Relaxed structures: Pm-3m PbTiO3(100) on Fd-3m Si(100)

1 cell of PbTiO3(100) on 1 of Si(100), with [001] along [011]; the film is strained by −2.3% and −2.3% in the plane and +2.1% along its normal. The learned potential PET-MAD placed the film on the substrate, for up to three pairs of terminations. DFT then relaxed up to 6 Å on each side of the interface, with the rest of the substrate held and the rest of the film rigid, and the same atoms of each slab alone.

The interface (2 H, 15 O, 5 Pb, 17 Si and 5 Ti atoms), relaxed in r2SCAN+rVV10:
44
Lattice="3.8403 0 0 0 3.8403 0 0 0 56" pbc="T T F"
H 1.923 1.659 6.519
H 1.915 3.691 7.669
Si 1.92 2.223 7.893
Si 3.839 1.895 9.184
Si 0 3.818 10.54
Si 1.92 0.002 11.896
Si 1.92 1.92 13.251
Si 0 1.92 14.608
Si 0 0 15.966
Si 1.92 0 17.324
Si 1.92 1.92 18.682
Si 0 1.92 20.04
Si 0 0 21.397
Si 1.92 0 22.755
Si 1.92 1.92 24.113
Si 0.001 1.917 25.478
Si 0.037 3.836 26.844
Si 1.964 3.814 28.221
Si 1.512 1.892 29.465
O 2.054 1.901 31.128
Ti 0.047 2.072 31.481
O 0.133 0.034 31.579
Pb 1.885 0.081 33.489
O 0.344 1.942 33.486
O 0.291 0.036 35.49
O 2.169 1.947 35.505
Ti 0.17 1.97 35.506
Pb 2.144 0.041 37.496
O 0.224 1.961 37.496
O 0.224 0.041 39.502
Ti 0.224 1.961 39.502
O 2.144 1.961 39.502
Pb 2.144 0.041 41.508
O 0.224 1.961 41.508
O 0.224 0.041 43.514
Ti 0.224 1.961 43.514
O 2.144 1.961 43.514
Pb 2.305 0.053 45.485
O 0.155 1.957 45.507
O 2.113 1.947 47.513
O 0.093 0.038 47.563
Ti 0.316 1.97 47.566
Pb 2.525 0.057 49.478
O 0.107 1.959 49.472

The strained slab of Pm-3m PbTiO3(100) alone (15 O, 5 Pb and 5 Ti atoms), relaxed in r2SCAN+rVV10:
25
Lattice="3.8403 0 0 0 3.8403 0 0 0 32" pbc="T T F"
O 0.182 0.05 7.016
O 2.119 1.983 7.006
Ti 0.261 1.925 7.154
Pb 2.205 3.828 8.867
O 0.199 1.97 9.002
O 0.19 0.044 11.035
O 2.129 1.978 11.036
Ti 0.258 1.924 11.063
Pb 2.146 0.03 13.018
O 0.226 1.95 13.018
O 0.226 0.03 15.024
Ti 0.226 1.95 15.024
O 2.146 1.95 15.024
Pb 2.146 0.03 17.03
O 0.226 1.95 17.03
O 0.226 0.03 19.037
Ti 0.226 1.95 19.037
O 2.146 1.95 19.037
Pb 2.307 0.042 21.008
O 0.158 1.946 21.029
O 2.115 1.936 23.036
O 0.096 0.027 23.086
Ti 0.319 1.959 23.088
Pb 2.527 0.046 25.001
O 0.11 1.948 24.995

The interface (2 H, 15 O, 5 Pb, 17 Si and 5 Ti atoms), relaxed in r2SCAN+rVV10:
44
Lattice="3.8403 0 0 0 3.8403 0 0 0 56" pbc="T T F"
H 1.923 1.659 6.678
H 1.915 3.691 7.827
Si 1.92 2.223 8.051
Si 3.839 1.895 9.342
Si 0 3.818 10.699
Si 1.92 0.002 12.055
Si 1.92 1.92 13.409
Si 0 1.92 14.767
Si 0 0 16.125
Si 1.92 0 17.483
Si 1.92 1.92 18.84
Si 0 1.92 20.198
Si 0 0 21.556
Si 1.92 0 22.914
Si 1.92 1.92 24.271
Si 0 1.92 25.64
Si 3.834 3.84 27.006
Si 1.912 3.838 28.385
Si 2.516 1.917 29.659
O 1.902 1.916 31.269
Pb 0.242 3.833 31.302
O 0.087 1.917 33.335
O 2.006 3.836 33.275
Ti 2.051 1.911 33.368
O 2.004 1.915 35.311
Pb 0.132 3.83 35.332
O 0.098 1.913 37.327
Ti 2.018 1.913 37.327
O 2.018 3.833 37.327
O 2.018 1.913 39.333
Pb 0.098 3.833 39.333
O 0.098 1.913 41.339
Ti 2.018 1.913 41.339
O 2.018 3.833 41.339
O 2.018 1.913 43.345
Pb 0.098 3.833 43.345
O 0.122 1.887 45.324
Ti 1.983 1.933 45.295
O 2.065 3.818 45.323
O 2.056 1.893 47.349
Pb 0.011 0.027 47.468
Ti 1.967 1.935 49.199
O 2.078 3.815 49.35
O 0.135 1.887 49.367

The strained slab of Pm-3m PbTiO3(100) alone (15 O, 5 Pb and 5 Ti atoms), relaxed in r2SCAN+rVV10:
25
Lattice="3.8403 0 0 0 3.8403 0 0 0 32" pbc="T T F"
O 2.035 2.015 7
Pb 0.114 3.447 6.991
Ti 2.033 1.819 8.909
O 0.116 2.037 8.909
O 2.04 0.016 8.954
O 2.042 1.964 10.971
Pb 0.096 3.688 10.997
O 0.114 1.904 12.964
Ti 2.034 1.904 12.964
O 2.034 3.824 12.964
O 2.034 1.904 14.97
Pb 0.114 3.824 14.97
O 0.114 1.904 16.976
Ti 2.034 1.904 16.976
O 2.034 3.824 16.976
O 2.034 1.904 18.982
Pb 0.114 3.824 18.982
Ti 1.998 1.924 20.932
O 0.137 1.879 20.96
O 2.081 3.81 20.96
O 2.071 1.885 22.985
Pb 0.026 0.019 23.105
Ti 1.982 1.927 24.835
O 0.15 1.878 25.004
O 2.093 3.807 24.986
